Relaxed point defects in Ba3GeO (Pnma)

Each is one defect in a periodic cell, named by the atoms that it adds and removes. Nearby atoms may have rearranged, and its site needn't be the most stable one. Unless it was free, the lattice is the bulk crystal's, which may come from another functional.

One O vacancy (Ba36Ge12O11, charge +2), relaxed in r2SCAN:
59
Lattice="7.6369 0 -7.5479 0 -10.7743 0 -7.6369 0 -15.0957" pbc="T T T"
Ba -0.061 -7.947 -19.445
O 0.003 -5.391 -18.871
Ge -3.43 -8.094 -18.771
Ba 0.063 -2.834 -18.298
Ba 2.317 -10.287 -17.167
Ba 2.212 -5.836 -17.22
Ba -1.64 -5.887 -16.663
Ba -1.658 -10.34 -16.51
Ba -3.648 -2.732 -15.709
Ge -7.347 -8.106 -15.165
Ge 0.315 -8.091 -15.18
O -3.818 -5.391 -15.1
O -3.819 -0.004 -15.098
Ge -0.287 -2.671 -15.032
Ba 3.737 -8.058 -14.462
Ba -3.982 -8.049 -14.488
Ba -5.98 -0.443 -13.686
Ba -5.994 -4.895 -13.533
Ba 1.636 -4.947 -13.482
Ba 1.601 -0.421 -13.489
Ba -2.183 -4.906 -12.899
Ba -2.249 -0.454 -12.825
Ba -0.145 -8.081 -11.915
Ge -4.202 -2.688 -11.424
Ge 3.525 -2.706 -11.427
O -0.016 -5.384 -11.329
O -0.009 -0.004 -11.321
Ge -3.539 -8.059 -11.24
Ge 4.116 -8.075 -11.221
Ba 0.153 -2.694 -10.737
Ba 2.227 -10.33 -9.741
Ba 2.164 -5.859 -9.73
Ba 6.039 -10.363 -9.161
Ba 6.011 -5.835 -9.164
Ba -1.542 -10.348 -9.098
Ba -1.616 -5.822 -9.135
Ba 3.907 -2.721 -8.187
Ba -3.714 -2.694 -8.123
O -3.801 -10.747 -7.559
Ge 0.299 -8.092 -7.629
O 3.813 -5.401 -7.561
O -3.808 -5.379 -7.539
Ge -0.297 -2.689 -7.474
Ge 7.325 -2.687 -7.464
O 3.806 -0.034 -7.541
Ba 3.716 -8.088 -6.978
Ba 1.62 -4.96 -5.967
Ba 1.549 -0.431 -6.001
Ba 5.326 -0.494 -5.482
Ba -2.163 -4.923 -5.371
Ba 5.434 -4.945 -5.428
Ba -2.223 -0.453 -5.357
Ba -0.148 -8.085 -4.363
Ge 3.546 -2.721 -3.859
O 0.018 -5.396 -3.773
O 0.013 -0.001 -3.78
Ba 0.148 -2.699 -3.188
Ba 2.253 -10.33 -2.278
Ba 2.181 -5.877 -2.203

One O vacancy (Ba36Ge12O11, charge +1, atomic moments summing to 0.3 μB), relaxed in r2SCAN:
59
Lattice="7.6369 0 -7.5479 0 -10.7743 0 -7.6369 0 -15.0957" pbc="T T T"
Ba -0.146 -7.954 -19.488
O 0.002 -5.39 -18.872
Ge -3.479 -8.092 -18.792
Ba 0.151 -2.827 -18.256
Ba 2.336 -10.323 -17.192
Ba 2.202 -5.88 -17.238
Ba -1.654 -5.879 -16.682
Ba -1.662 -10.345 -16.553
Ba -3.645 -2.73 -15.712
Ge -7.357 -8.102 -15.177
Ge 0.3 -8.108 -15.191
O -3.816 -5.391 -15.098
O -3.816 -0.004 -15.098
Ge -0.276 -2.679 -15.019
Ba -3.988 -8.051 -14.485
Ba 3.732 -8.068 -14.464
Ba -5.971 -0.436 -13.644
Ba 1.638 -4.951 -13.492
Ba -5.979 -4.902 -13.514
Ba 1.595 -0.433 -13.496
Ba -2.174 -4.93 -12.903
Ba -2.236 -0.432 -12.84
Ba -0.146 -8.091 -11.921
Ge -4.154 -2.691 -11.403
Ge 3.522 -2.709 -11.436
O -0.005 -5.39 -11.332
O -0.002 -0.005 -11.321
Ge -3.516 -8.088 -11.236
Ge 4.117 -8.072 -11.215
Ba 0.146 -2.692 -10.741
Ba 2.236 -10.336 -9.751
Ba 2.165 -5.841 -9.731
Ba 6.045 -10.348 -9.152
Ba -1.626 -5.834 -9.154
Ba 6.002 -5.83 -9.156
Ba -1.555 -10.348 -9.108
Ba 3.909 -2.714 -8.186
Ba -3.685 -2.718 -8.126
Ge 0.286 -8.076 -7.62
O 3.813 -5.384 -7.553
O 3.801 -0.023 -7.555
O -3.797 -10.759 -7.545
O -3.809 -5.397 -7.547
Ge -0.28 -2.704 -7.48
Ge 7.341 -2.673 -7.457
Ba 3.688 -8.063 -6.973
Ba 1.559 -0.433 -5.993
Ba 1.63 -4.947 -5.946
Ba 5.304 -0.458 -5.456
Ba -2.162 -4.939 -5.37
Ba 5.439 -4.901 -5.41
Ba -2.232 -0.445 -5.349
Ba -0.143 -8.089 -4.359
Ge 3.522 -2.693 -3.865
O 0.009 -5.39 -3.768
O 0.006 -0.001 -3.779
Ba 0.15 -2.69 -3.18
Ba 2.241 -10.349 -2.261
Ba 2.179 -5.851 -2.197

One Ge vacancy (Ba36Ge11O12, charge +2), loosely relaxed in r2SCAN:
59
Lattice="7.6369 0 -7.5479 0 -10.7743 0 -7.6369 0 -15.0957" pbc="T T T"
Ba -0.082 -8.088 -19.499
O 0.002 -10.755 -18.839
O 0.013 -5.396 -18.85
Ge -3.475 -8.077 -18.737
Ba 0.092 -2.687 -18.287
Ba 2.272 -10.457 -17.327
Ba 2.231 -5.759 -17.337
Ba -1.691 -5.769 -16.751
Ba -1.603 -10.318 -16.681
Ba -3.703 -2.677 -15.675
Ge -7.39 -8.06 -15.189
O -3.786 -10.756 -15.112
O 3.812 -10.757 -15.095
O -3.827 -5.376 -15.11
O 3.784 -5.411 -15.117
Ge -0.267 -2.662 -15.018
Ba 3.813 -8.085 -14.558
Ba -4.065 -8.072 -14.533
Ba -6.034 -4.918 -13.538
Ba 1.668 -4.9 -13.454
Ba -6.053 -0.431 -13.541
Ba 1.673 -0.488 -13.446
Ba -2.205 -4.937 -12.932
Ba -2.211 -0.488 -12.909
Ba -0.154 -8.088 -11.857
O 0.002 -10.747 -11.361
Ge -4.12 -2.694 -11.372
Ge 3.505 -2.713 -11.43
Ge -3.533 -8.087 -11.258
Ge 4.06 -8.075 -11.298
O -0.009 -5.408 -11.336
Ba 0.131 -2.693 -10.723
Ba 2.226 -10.322 -9.727
Ba 2.165 -5.843 -9.707
Ba 5.981 -5.826 -9.179
Ba -1.593 -10.391 -9.137
Ba 6.034 -10.341 -9.117
Ba -1.609 -5.792 -9.144
Ba -3.664 -2.701 -8.076
Ba 3.947 -2.694 -8.143
Ge 0.215 -8.101 -7.644
O 3.81 -5.395 -7.557
O 3.813 -10.764 -7.549
Ge -0.26 -2.694 -7.477
Ge 7.359 -2.667 -7.484
Ba 3.68 -8.076 -6.933
Ba 1.609 -0.443 -5.974
Ba 1.643 -4.933 -5.942
Ba 5.487 -4.953 -5.435
Ba -2.152 -4.946 -5.373
Ba 5.419 -0.435 -5.378
Ba -2.192 -0.445 -5.34
Ba -0.136 -8.091 -4.353
O 0.001 -10.772 -3.777
O -0.006 -5.386 -3.786
Ge 3.583 -2.73 -3.83
Ba 0.151 -2.678 -3.193
Ba 2.208 -10.331 -2.196
Ba 2.141 -5.838 -2.184

One Ge vacancy (Ba36Ge11O12, charge +1, atomic moments summing to 0.3 μB), relaxed in r2SCAN:
59
Lattice="7.6369 0 -7.5479 0 -10.7743 0 -7.6369 0 -15.0957" pbc="T T T"
Ba -2.157 -4.955 -20.503
Ba -0.075 -8.084 -19.493
O -0.002 -10.745 -18.827
O 0.003 -5.395 -18.845
Ge -3.477 -8.074 -18.74
Ba 0.079 -2.675 -18.268
Ba 2.285 -10.46 -17.33
Ba -5.413 -10.34 -17.287
Ba 2.228 -5.748 -17.325
Ba -1.671 -5.827 -16.707
Ba -1.571 -10.243 -16.611
Ba -3.687 -2.675 -15.683
Ge -7.445 -8.066 -15.178
O -3.817 -10.763 -15.112
O -3.84 -5.367 -15.106
Ge -0.271 -2.673 -15.002
Ba 3.82 -8.089 -14.568
Ba -4.081 -8.072 -14.466
Ba -6.022 -4.922 -13.512
Ba 1.687 -4.901 -13.463
Ba 1.671 -0.483 -13.464
Ba -6.05 -0.421 -13.518
Ba -2.209 -4.94 -12.931
Ba -2.237 -0.457 -12.913
Ba -0.149 -8.099 -12.037
O 0.005 -10.744 -11.377
O -0.004 -5.423 -11.357
Ge -4.117 -2.712 -11.381
Ge 3.519 -2.712 -11.438
Ge 4.084 -8.075 -11.286
Ge -3.564 -8.087 -11.194
Ba 0.121 -2.695 -10.764
Ba 2.206 -10.307 -9.728
Ba 2.142 -5.865 -9.714
Ba -1.581 -10.361 -9.159
Ba -1.624 -5.844 -9.187
Ba 5.967 -5.82 -9.186
Ba 6.019 -10.349 -9.13
Ba 3.929 -2.695 -8.151
Ba -3.654 -2.704 -8.099
Ge 0.238 -8.102 -7.609
O -3.828 -5.401 -7.569
O 3.808 -5.39 -7.557
O -3.799 -0.001 -7.552
O 3.811 -10.769 -7.547
Ge -0.252 -2.703 -7.477
Ge 7.355 -2.668 -7.475
Ba 3.693 -8.074 -6.94
Ba 1.613 -0.432 -5.973
Ba 1.648 -4.946 -5.939
Ba -2.143 -4.957 -5.39
Ba -2.185 -0.439 -5.363
Ba 5.412 -0.416 -5.346
Ba -0.137 -8.096 -4.347
O -0.002 -5.388 -3.781
Ge 3.564 -2.729 -3.848
O 0.005 0.001 -3.777
Ba 0.158 -2.676 -3.194
Ba 2.156 -5.816 -2.179

One Ba vacancy (Ba35Ge12O12, charge -2), loosely relaxed in r2SCAN:
59
Lattice="7.6369 0 -7.5479 0 -10.7743 0 -7.6369 0 -15.0957" pbc="T T T"
Ba -2.077 -4.982 -20.476
Ba 0.106 -8.2 -19.278
O -0.191 -0.063 -18.995
O 0.056 -5.343 -18.87
Ge -3.487 -8.075 -18.781
Ba 0.333 -2.569 -18.257
Ba 2.183 -5.85 -17.275
Ba -5.388 -10.341 -17.242
Ba -1.647 -5.713 -16.783
Ba -1.402 -10.348 -16.653
Ba -3.684 -2.675 -15.655
O -3.831 -5.374 -15.155
O -3.756 -10.767 -15.116
Ge -7.393 -8.071 -15.113
Ge 0.125 -7.91 -15.072
O 3.785 -5.363 -15.123
Ge -0.257 -2.712 -15.02
O 3.912 -0.044 -14.891
Ba 3.52 -8.179 -14.712
Ba -3.851 -8.083 -14.587
Ba 1.562 -0.366 -13.648
Ba -5.944 -4.983 -13.477
Ba 1.65 -4.958 -13.475
Ba -5.942 -0.376 -13.317
Ba -2.125 -5.044 -12.984
Ba -2.232 -0.439 -12.902
Ba -0.154 -8.098 -11.806
Ge -3.967 -2.8 -11.445
Ge 3.539 -2.734 -11.355
O -0.034 -0.021 -11.35
Ge 4.066 -8.075 -11.311
Ge -3.548 -7.998 -11.323
O 0.023 -5.378 -11.292
Ba 0.111 -2.679 -10.773
Ba 2.139 -10.354 -9.745
Ba 2.153 -5.823 -9.698
Ba -1.922 -10.311 -9.252
Ba -1.673 -5.753 -9.168
Ba 5.981 -5.826 -9.186
Ba 6.046 -10.353 -9.109
Ba -3.802 -2.589 -8.189
Ba 3.963 -2.698 -8.097
Ge 0.222 -8.12 -7.662
O 3.775 -10.771 -7.59
O 3.834 -5.403 -7.542
Ge -0.272 -2.711 -7.48
Ge 7.425 -2.647 -7.456
Ba 3.699 -8.088 -6.962
Ba 1.561 -0.409 -5.996
Ba 1.647 -4.957 -5.931
Ba -2.204 -4.97 -5.448
Ba -2.214 -0.463 -5.323
Ba 5.358 -0.451 -5.343
Ba -0.178 -8.099 -4.381
Ge 3.503 -2.769 -3.86
O -0.019 -5.406 -3.794
O 0.043 -10.759 -3.74
Ba 0.132 -2.691 -3.208
Ba 2.152 -5.848 -2.165

One interstitial O atom (Ba36Ge12O13, charge -2), relaxed in r2SCAN:
61
Lattice="7.6369 0 -7.5479 0 -10.7743 0 -7.6369 0 -15.0957" pbc="T T T"
Ba -2.067 -4.98 -20.505
Ba -2.125 -0.409 -20.505
Ba 0.088 -8.099 -19.532
O 0.031 -5.361 -18.87
O 0.022 -0.019 -18.878
Ge -3.505 -8.068 -18.841
Ba 0.206 -2.687 -18.203
Ba 2.199 -10.457 -17.241
Ba 2.176 -5.721 -17.236
Ba -1.615 -5.928 -16.752
Ba -1.597 -10.251 -16.726
Ba -3.488 -2.728 -16.1
O -3.782 -10.662 -15.238
Ge -7.389 -8.084 -15.239
O -3.775 -5.459 -15.248
Ge 0.217 -8.084 -15.086
O 3.782 -10.731 -14.965
O 3.79 -5.444 -14.974
Ge -0.211 -2.69 -14.971
Ba -3.952 -8.071 -14.487
Ba 3.632 -8.084 -14.51
O -4.08 -2.671 -13.784
Ba -5.841 -0.733 -13.561
Ba -5.8 -4.618 -13.527
Ba 1.469 -0.335 -13.473
Ba 1.516 -5.053 -13.445
Ba -2.36 -4.631 -13.019
Ba -2.419 -0.735 -12.994
Ba -0.393 -8.089 -11.826
Ge 3.489 -2.716 -11.365
O -0.089 -5.354 -11.307
O -0.081 -0.029 -11.304
Ge -3.685 -8.098 -11.217
Ge 4.1 -8.074 -11.224
Ge -4.142 -2.711 -10.701
Ba 0.132 -2.687 -10.699
Ba 2.171 -10.326 -9.743
Ba 2.115 -5.849 -9.718
Ba -1.725 -10.455 -9.154
Ba 5.996 -5.775 -9.156
Ba -1.758 -5.718 -9.183
Ba 6.036 -10.39 -9.135
Ba 3.884 -2.703 -8.066
Ge 0.192 -8.087 -7.678
O 3.808 -10.736 -7.59
O 3.806 -5.424 -7.589
Ba -3.722 -2.703 -7.64
Ge 7.294 -2.699 -7.598
Ge -0.256 -2.701 -7.411
Ba 3.703 -8.08 -7.001
Ba 1.601 -0.373 -5.983
Ba 1.655 -5.015 -5.945
Ba -2.202 -5.02 -5.319
Ba -2.274 -0.371 -5.297
Ba -0.166 -8.098 -4.375
Ge 3.472 -2.687 -4.207
O -0.019 -10.755 -3.792
O -0.014 -5.417 -3.788
Ba 0.134 -2.684 -3.305
Ba 2.216 -10.322 -2.195
Ba 2.144 -5.873 -2.164

One interstitial Ge atom (Ba36Ge13O12, charge +2), loosely relaxed in r2SCAN:
61
Lattice="7.6369 0 -7.5479 0 -10.7743 0 -7.6369 0 -15.0957" pbc="T T T"
Ba -0.191 -8.049 -19.347
O -0.032 -10.752 -18.87
Ge -3.611 -8.02 -18.799
O -0.031 -5.348 -18.834
Ba 0.106 -2.618 -18.255
Ba 2.395 -10.451 -17.424
Ba 2.182 -5.806 -17.309
Ba -1.944 -5.47 -16.901
Ba -1.695 -10.313 -16.739
Ba -3.847 -2.594 -15.599
Ge 0.888 -8.455 -15.37
O -3.902 -10.702 -15.117
Ge -7.59 -8.052 -15.108
O -4.048 -5.253 -15.102
Ge -0.307 -2.732 -14.976
Ge -1.074 -7.58 -14.681
Ba -4.242 -8.005 -14.543
Ba 1.571 -5.167 -13.552
Ba -6.095 -4.841 -13.476
Ba -6.106 -0.36 -13.519
Ba 1.708 -0.446 -13.542
Ba -2.277 -4.972 -12.958
Ba -2.193 -0.289 -12.99
Ba -0.069 -8.103 -11.625
Ge 3.536 -2.749 -11.427
Ge -4.105 -2.639 -11.397
O 0.05 -0.011 -11.4
Ge 4.062 -8.059 -11.322
Ge -3.49 -8.044 -11.321
O 0.023 -5.385 -11.318
Ba 0.157 -2.71 -10.915
Ba 2.26 -10.39 -9.774
Ba 2.178 -5.751 -9.718
Ba 5.995 -10.37 -9.163
Ba 5.908 -5.8 -9.249
Ba -1.611 -5.71 -9.192
Ba -1.516 -10.588 -9.147
Ba 3.902 -2.685 -8.151
Ba -3.716 -2.753 -8.094
Ge 0.21 -8.12 -7.685
O 3.8 -10.772 -7.569
O -3.823 -5.428 -7.606
O 3.799 -5.368 -7.563
Ge -0.217 -2.726 -7.564
O -3.704 -0.076 -7.589
Ge 7.346 -2.616 -7.52
Ba -3.55 -8.137 -7.093
Ba 3.688 -8.072 -7.003
Ba 1.614 -0.439 -5.988
Ba 1.643 -4.965 -5.921
Ba 5.484 -4.921 -5.497
Ba -2.198 -4.949 -5.414
Ba -2.184 -0.488 -5.369
Ba 5.409 -0.426 -5.394
Ba -0.108 -8.098 -4.37
O -0.044 -5.376 -3.804
Ge 3.574 -2.719 -3.801
O 0 -0.004 -3.802
Ba 0.119 -2.678 -3.221
Ba 2.168 -10.345 -2.217
Ba 2.03 -5.781 -2.141

One interstitial Ge atom (Ba36Ge13O12, charge +4), loosely relaxed in r2SCAN:
61
Lattice="7.6369 0 -7.5479 0 -10.7743 0 -7.6369 0 -15.0957" pbc="T T T"
Ba -2.12 -4.872 -20.498
Ba 0.109 -8.093 -19.585
O 0.066 -0.043 -18.959
O 0.084 -5.313 -18.919
Ge -3.169 -8.059 -18.662
Ba 0.544 -2.676 -18.545
Ba 2.093 -10.327 -17.193
Ba 2.107 -5.827 -17.213
Ge -1.594 -8.101 -16.916
Ba -1.79 -0.456 -16.881
Ba -1.7 -4.96 -16.764
Ba -4.259 -2.694 -15.429
Ge -7.327 -8.086 -15.275
Ge -0.096 -8.028 -15.158
O 3.768 -5.403 -15.053
O -3.842 -5.33 -15.098
Ge -0.083 -2.621 -15.051
O -3.861 -0.045 -15.138
O 3.761 -10.725 -15.05
Ba -3.819 -8.057 -14.528
Ba 3.834 -8.067 -14.503
Ba -6.014 -5.11 -13.519
Ba -6.025 -0.26 -13.537
Ba 1.684 -4.94 -13.369
Ba 1.675 -0.401 -13.375
Ba -2.18 -0.427 -12.978
Ba -2.164 -4.945 -12.938
Ba -0.22 -8.069 -11.698
Ge 3.507 -2.713 -11.375
O -0.024 -10.739 -11.3
O -0.022 -5.387 -11.283
Ge -3.908 -2.678 -11.339
Ge -3.623 -8.062 -11.238
Ge 4.05 -8.039 -11.244
Ba 0.064 -2.668 -10.718
Ba 2.177 -10.336 -9.688
Ba 2.158 -5.792 -9.674
Ba 5.996 -10.34 -9.156
Ba 5.99 -5.795 -9.164
Ba -1.686 -10.434 -9.127
Ba -1.685 -5.718 -9.127
Ba -3.806 -2.683 -8.053
Ba 3.928 -2.684 -8.136
Ge 0.238 -8.088 -7.623
O 3.822 -10.748 -7.513
O 3.829 -5.39 -7.489
Ge -0.283 -2.649 -7.451
Ge 7.459 -2.689 -7.442
Ba 3.65 -8.055 -6.943
Ba 1.592 -0.443 -5.96
Ba 1.601 -4.902 -5.942
Ba -2.162 -4.908 -5.36
Ba -2.205 -0.46 -5.352
Ba 5.49 -0.482 -5.439
Ba -0.277 -8.078 -4.329
O 0.028 -10.754 -3.763
O 0.033 -5.379 -3.764
Ge 3.618 -2.721 -3.697
Ba 0.149 -2.67 -3.196
Ba 2.205 -10.254 -2.193
Ba 2.199 -5.848 -2.186

One interstitial Ge atom (Ba36Ge13O12, charge -2), loosely relaxed in r2SCAN:
61
Lattice="7.6369 0 -7.5479 0 -10.7743 0 -7.6369 0 -15.0957" pbc="T T T"
Ba 0.045 -8.09 -19.297
Ge -3.53 -8.078 -18.853
O -0.071 -5.399 -18.914
O -0.074 -0.002 -18.913
Ba -0.19 -2.687 -18.454
Ba 2.33 -5.352 -17.515
Ba 2.345 -0.044 -17.491
Ba -1.611 -10.388 -16.705
Ba -1.613 -5.786 -16.712
Ba -3.845 -2.702 -15.715
O -3.875 -10.743 -15.213
Ge -7.439 -8.09 -15.203
O -3.89 -5.414 -15.224
O 3.755 -10.752 -15.071
Ge 0.073 -8.094 -15.067
O 3.759 -5.421 -15.08
Ge -0.232 -2.706 -15.113
Ba 3.43 -8.079 -14.866
Ba -3.881 -8.077 -14.524
Ba -6.206 -5.063 -13.739
Ba -6.184 -0.304 -13.71
Ba 1.49 -0.297 -13.574
Ba 1.521 -5.095 -13.548
Ba -2.231 -4.826 -12.961
Ba -2.251 -0.542 -12.939
Ge -4.755 -2.72 -12.185
Ba -0.3 -8.08 -11.768
Ge 4.087 -8.077 -11.358
Ge 3.718 -2.711 -11.408
O 0.057 -10.745 -11.321
O 0.058 -5.408 -11.31
Ge -3.687 -8.11 -11.209
Ge -2.904 -2.699 -10.561
Ba 0.308 -2.689 -10.649
Ba 2.216 -10.332 -9.788
Ba 2.198 -5.845 -9.763
Ba 6 -10.349 -9.216
Ba 5.99 -5.795 -9.23
Ba -1.626 -10.472 -9.123
Ba -1.634 -5.691 -9.149
Ba 3.971 -2.694 -8.093
Ge 0.304 -8.071 -7.651
Ge 7.31 -2.666 -7.661
O 3.816 -10.748 -7.602
O 3.823 -5.412 -7.594
Ba -3.676 -2.697 -7.561
Ge -0.222 -2.693 -7.333
Ba 3.686 -8.076 -7.022
Ba 1.634 -4.956 -5.98
Ba 1.616 -0.417 -6.006
Ba -2.227 -5.18 -5.386
Ba 5.408 -5.061 -5.405
Ba 5.383 -0.33 -5.412
Ba -2.261 -0.236 -5.362
Ba -0.092 -8.096 -4.404
Ge 3.565 -2.687 -3.962
O -0.004 -10.737 -3.835
O -0.001 -5.434 -3.835
Ba -0.001 -2.688 -3.403
Ba 2.218 -10.348 -2.266
Ba 2.184 -5.847 -2.26

One interstitial Ge atom (Ba36Ge13O12, charge +1, atomic moments summing to 0.4 μB), loosely relaxed in r2SCAN:
61
Lattice="7.6369 0 -7.5479 0 -10.7743 0 -7.6369 0 -15.0957" pbc="T T T"
Ba -0.173 -8.056 -19.371
O -0.034 -10.756 -18.884
O -0.032 -5.356 -18.85
Ge -3.622 -8.027 -18.805
Ba 0.078 -2.638 -18.268
Ba 2.366 -10.473 -17.434
Ba 2.198 -5.781 -17.327
Ba -1.897 -5.58 -16.856
Ba -1.659 -10.274 -16.701
Ba -3.786 -2.608 -15.624
Ge 0.93 -8.36 -15.469
O -3.905 -10.72 -15.112
Ge -7.585 -8.065 -15.12
O -4.026 -5.26 -15.112
Ge -0.282 -2.708 -15
Ge -1.067 -7.667 -14.59
Ba -4.234 -8.018 -14.51
Ba 1.543 -5.202 -13.588
Ba 1.661 -0.386 -13.57
Ba -6.087 -4.836 -13.489
Ba -6.112 -0.394 -13.537
Ba -2.263 -4.985 -12.961
Ba -2.211 -0.31 -12.976
Ba -0.071 -8.096 -11.58
Ge -4.101 -2.659 -11.397
Ge 3.548 -2.72 -11.418
O 0.04 -0.007 -11.391
Ge 4.035 -8.056 -11.319
Ge -3.503 -8.042 -11.293
O 0.027 -5.374 -11.316
Ba 0.185 -2.705 -10.927
Ba 2.26 -10.401 -9.771
Ba 2.182 -5.743 -9.723
Ba 5.997 -10.361 -9.167
Ba 5.911 -5.811 -9.237
Ba -1.615 -5.677 -9.186
Ba -1.531 -10.578 -9.148
Ba -3.736 -2.735 -8.088
Ba 3.915 -2.684 -8.137
Ge 0.202 -8.105 -7.696
O 3.798 -10.771 -7.565
O -3.81 -5.403 -7.594
O 3.795 -5.369 -7.562
Ge -0.223 -2.713 -7.559
O -3.713 -0.073 -7.578
Ge 7.33 -2.631 -7.519
Ba -3.549 -8.125 -7.097
Ba 3.684 -8.074 -7.006
Ba 1.603 -0.431 -5.986
Ba 1.63 -4.966 -5.927
Ba 5.473 -4.936 -5.477
Ba -2.216 -4.943 -5.401
Ba -2.202 -0.479 -5.369
Ba 5.397 -0.408 -5.378
Ba -0.111 -8.095 -4.378
O -0.002 -10.77 -3.802
O -0.046 -5.38 -3.802
Ge 3.56 -2.718 -3.819
Ba 0.115 -2.675 -3.222
Ba 2.184 -10.337 -2.216
Ba 2.043 -5.786 -2.149

One interstitial Ge atom (Ba36Ge13O12, charge -1, atomic moments summing to 0.5 μB), relaxed in r2SCAN:
61
Lattice="7.6369 0 -7.5479 0 -10.7743 0 -7.6369 0 -15.0957" pbc="T T T"
Ba -0.009 -8.094 -19.309
O -0.051 -5.394 -18.919
O -0.063 -0.006 -18.919
Ge -3.528 -8.082 -18.846
Ba -0.137 -2.687 -18.455
Ba 2.351 -10.758 -17.483
Ba 2.332 -5.437 -17.497
Ba -1.62 -10.379 -16.716
Ba -1.635 -5.786 -16.725
Ba -3.847 -2.697 -15.673
O -3.868 -10.744 -15.183
Ge -7.437 -8.087 -15.202
O -3.887 -5.413 -15.195
O 3.759 -10.752 -15.073
Ge 0.097 -8.083 -15.091
O 3.758 -5.421 -15.092
Ge -0.281 -2.705 -15.098
Ba 3.464 -8.083 -14.794
Ba -3.908 -8.073 -14.56
Ba -6.23 -5.089 -13.744
Ba -6.218 -0.283 -13.724
Ba 1.492 -0.321 -13.576
Ba 1.52 -5.07 -13.549
Ba -2.251 -4.904 -12.946
Ba -2.27 -0.46 -12.93
Ge -4.719 -2.714 -12.184
Ba -0.261 -8.08 -11.787
Ge 4.092 -8.074 -11.351
Ge 3.671 -2.708 -11.43
O 0.034 -10.752 -11.333
O 0.04 -5.41 -11.317
Ge -3.658 -8.109 -11.229
Ba 0.277 -2.688 -10.709
Ge -2.955 -2.694 -10.565
Ba 2.223 -10.328 -9.797
Ba 2.198 -5.845 -9.77
Ba 6.005 -10.35 -9.209
Ba 5.985 -5.799 -9.232
Ba -1.609 -10.448 -9.105
Ba -1.622 -5.713 -9.132
Ba 3.978 -2.693 -8.116
O 3.812 -10.757 -7.608
Ge 0.307 -8.078 -7.649
O 3.819 -5.404 -7.597
Ba -3.651 -2.699 -7.567
Ge 7.313 -2.673 -7.645
Ge -0.23 -2.694 -7.372
Ba 3.699 -8.077 -7.028
Ba 1.633 -4.962 -5.988
Ba 1.609 -0.408 -6.015
Ba -2.225 -5.182 -5.37
Ba 5.401 -5.048 -5.413
Ba 5.367 -0.335 -5.409
Ba -2.261 -0.23 -5.349
Ba -0.07 -8.094 -4.402
Ge 3.583 -2.699 -3.916
O -0.001 -10.743 -3.833
O 0.003 -5.426 -3.833
Ba 0.034 -2.687 -3.379
Ba 2.229 -10.36 -2.274
Ba 2.198 -5.83 -2.266

One interstitial Ba atom (Ba37Ge12O12, charge +2), relaxed in r2SCAN:
61
Lattice="7.6369 0 -7.5479 0 -10.7743 0 -7.6369 0 -15.0957" pbc="T T T"
Ge -0.068 -8.199 -22.568
Ba -2.147 -4.891 -20.498
Ba -0.234 -8.106 -19.249
O -0.05 -0.074 -18.916
O -0.048 -5.422 -18.804
Ge -3.696 -8.099 -18.697
Ba 0.135 -2.799 -18.136
Ba -2.376 -0.226 -17.721
Ba 2.362 -5.947 -17.396
Ba 1.964 -10.338 -17.056
Ba -1.714 -5.869 -16.706
Ba -3.837 -2.709 -15.536
Ge 0.546 -7.649 -15.162
O -3.95 -0.011 -15.204
O 3.812 -10.728 -15.081
O -3.911 -5.388 -15.073
Ge -0.425 -2.335 -14.868
Ba -1.58 -9.844 -14.75
Ba -4.436 -7.952 -14.627
Ba 3.756 -8.009 -14.478
Ba 1.619 -4.853 -13.623
Ba -6.091 -4.973 -13.438
Ba -5.789 -0.473 -13.266
Ba 1.818 -0.403 -13.265
Ba -2.15 -5.024 -12.97
Ba -2.263 -0.843 -12.168
Ba -0.047 -8.011 -11.788
Ge -3.501 -8.354 -11.476
Ge 3.699 -2.625 -11.377
Ge 4.059 -8.06 -11.269
O 0.049 -5.362 -11.349
Ge -4.293 -3.006 -11.271
O 0.017 -0.037 -11.193
Ba 0.397 -2.735 -10.687
Ba 2.261 -5.833 -9.735
Ba 2.107 -10.275 -9.551
Ba 5.763 -10.259 -9.477
Ba 6.051 -5.822 -9.168
Ba -1.583 -5.674 -9.151
Ba -1.593 -10.215 -9.001
Ba -3.613 -2.654 -8.125
Ba 3.965 -2.714 -8.137
Ge 0.303 -7.955 -7.656
O 3.848 -10.764 -7.592
O 3.87 -5.373 -7.561
O -3.742 -5.321 -7.578
Ge 7.519 -2.749 -7.563
Ge -0.188 -2.597 -7.487
Ba 3.787 -8.037 -6.895
Ba 1.621 -4.93 -6.028
Ba 5.92 -0.375 -6.001
Ba 1.844 -0.433 -5.814
Ba -2.087 -0.431 -5.48
Ba -2.18 -4.956 -5.366
Ba -0.043 -8.041 -4.435
Ge 3.571 -2.714 -3.875
O -0.012 -10.731 -3.835
O 0.016 -5.36 -3.823
Ba 0.064 -2.643 -3.274
Ba 2.199 -5.572 -2.303
Ba 1.86 -10.253 -1.973
